Relaxed structures: I4/mcm Cr5B3(101) on Pnma Ni2Si(001)

3 cells of Cr5B3(101) on 5 of Ni2Si(001), with [1-1-1] along [1-10]; the film is strained by +1.7% and −1.8% in the plane and +0.2% along its normal. The learned potential PET-MAD placed the film on the substrate, for up to three pairs of terminations. DFT then relaxed up to 6 Å on each side of the interface, with the rest of the substrate held and the rest of the film rigid, and the same atoms of each slab alone.

The strained slab of I4/mcm Cr5B3(101) alone (45 B and 75 Cr atoms), relaxed in r2SCAN+rVV10:
120
Lattice="3.698 4.9128 0 -11.094 9.8257 0 0 0 25.6" pbc="T T F"
B -2.206 4.291 7.126
B -4.671 9.204 7.126
B -7.137 14.116 7.126
Cr -1.266 2.455 7.694
Cr -3.731 7.367 7.694
Cr -6.197 12.28 7.694
Cr -4.136 4.857 7.798
Cr 2.027 4.857 7.798
Cr -6.602 9.769 7.798
B 0.24 0.896 7.872
Cr -0.345 4.818 7.905
B -2.225 5.808 7.872
Cr -8.974 9.731 7.905
Cr -2.81 9.731 7.905
B -4.691 10.721 7.872
Cr 1.324 2.601 8.513
Cr -7.305 7.514 8.513
Cr -1.142 7.514 8.513
B -5.38 6.427 8.855
B 0.783 6.428 8.855
B -7.845 11.34 8.855
Cr -2.53 3.718 9.156
Cr -4.996 8.631 9.156
Cr -7.461 13.543 9.156
B -0.397 3.435 9.421
B -9.025 8.348 9.421
B -2.862 8.348 9.421
Cr -0.92 1.431 9.871
Cr -3.386 6.344 9.871
Cr -5.851 11.257 9.871
Cr -1.096 5.487 9.975
Cr -9.724 10.4 9.975
Cr -3.561 10.4 9.975
Cr -4.924 4.633 10.157
Cr 1.239 4.633 10.157
Cr -7.39 9.546 10.157
B 0.722 2.59 10.545
B -7.907 7.503 10.545
B -1.744 7.503 10.545
Cr -5.813 7.264 10.897
Cr 0.35 7.264 10.897
Cr -8.278 12.177 10.897
B -2.975 4.547 11.208
B 3.188 4.547 11.208
B -5.44 9.46 11.208
Cr -0.978 3.519 11.506
Cr -3.443 8.432 11.506
Cr -5.908 13.345 11.506
B 0.063 5.352 11.816
B -8.565 10.265 11.816
B -2.402 10.265 11.816
Cr 0.594 1.248 12.26
Cr -1.871 6.161 12.26
Cr -4.336 11.073 12.26
Cr 1.286 3.608 12.385
Cr -7.342 8.521 12.385
Cr -1.179 8.521 12.385
Cr -4.183 5.963 12.505
Cr 1.98 5.963 12.505
Cr -6.648 10.876 12.505
B -6.125 6.776 12.947
B 0.038 6.776 12.947
B -8.59 11.688 12.947
Cr -2.591 3.695 13.255
Cr -5.056 8.608 13.255
Cr -7.522 13.521 13.255
B -0.611 2.657 13.573
B -3.076 7.57 13.573
B -5.541 12.483 13.573
Cr -0.257 4.858 13.877
Cr -8.886 9.771 13.877
Cr -2.722 9.771 13.877
B -4.292 4.619 14.178
B 1.871 4.619 14.178
B -6.757 9.532 14.178
Cr 1.347 2.581 14.626
Cr -7.282 7.494 14.626
Cr -1.118 7.494 14.626
Cr -4.974 6.637 14.744
Cr 1.189 6.637 14.744
Cr -7.44 11.55 14.744
Cr -0.194 0.856 14.892
Cr -2.66 5.769 14.892
Cr -5.125 10.681 14.892
B -3.173 3.744 15.325
B -5.639 8.657 15.325
B -8.104 13.57 15.325
Cr -1.077 3.473 15.611
Cr -3.542 8.386 15.611
Cr -6.007 13.299 15.611
B -0.747 5.686 15.95
B -9.376 10.599 15.95
B -3.212 10.599 15.95
Cr -4.95 4.666 16.175
Cr 1.213 4.666 16.175
Cr -7.415 9.579 16.175
B -1.332 1.563 16.555
B -3.798 6.476 16.555
B -6.263 11.388 16.555
Cr -5.758 7.276 16.987
Cr 0.405 7.276 16.987
Cr -8.223 12.189 16.987
Cr 0.558 2.225 17.225
Cr -2.629 4.716 17.238
Cr 3.534 4.716 17.238
Cr -1.907 7.138 17.225
Cr -5.094 9.629 17.238
Cr -4.373 12.05 17.225
B -1.377 2.956 17.716
B -3.842 7.869 17.716
B -6.307 12.782 17.716
Cr -0.2 4.728 17.856
Cr -8.828 9.64 17.856
Cr -2.665 9.64 17.856
B 1.721 3.81 18.095
B -6.908 8.723 18.095
B -0.744 8.723 18.095
Cr -4.232 5.847 18.437
Cr 1.931 5.847 18.437
Cr -6.698 10.76 18.437
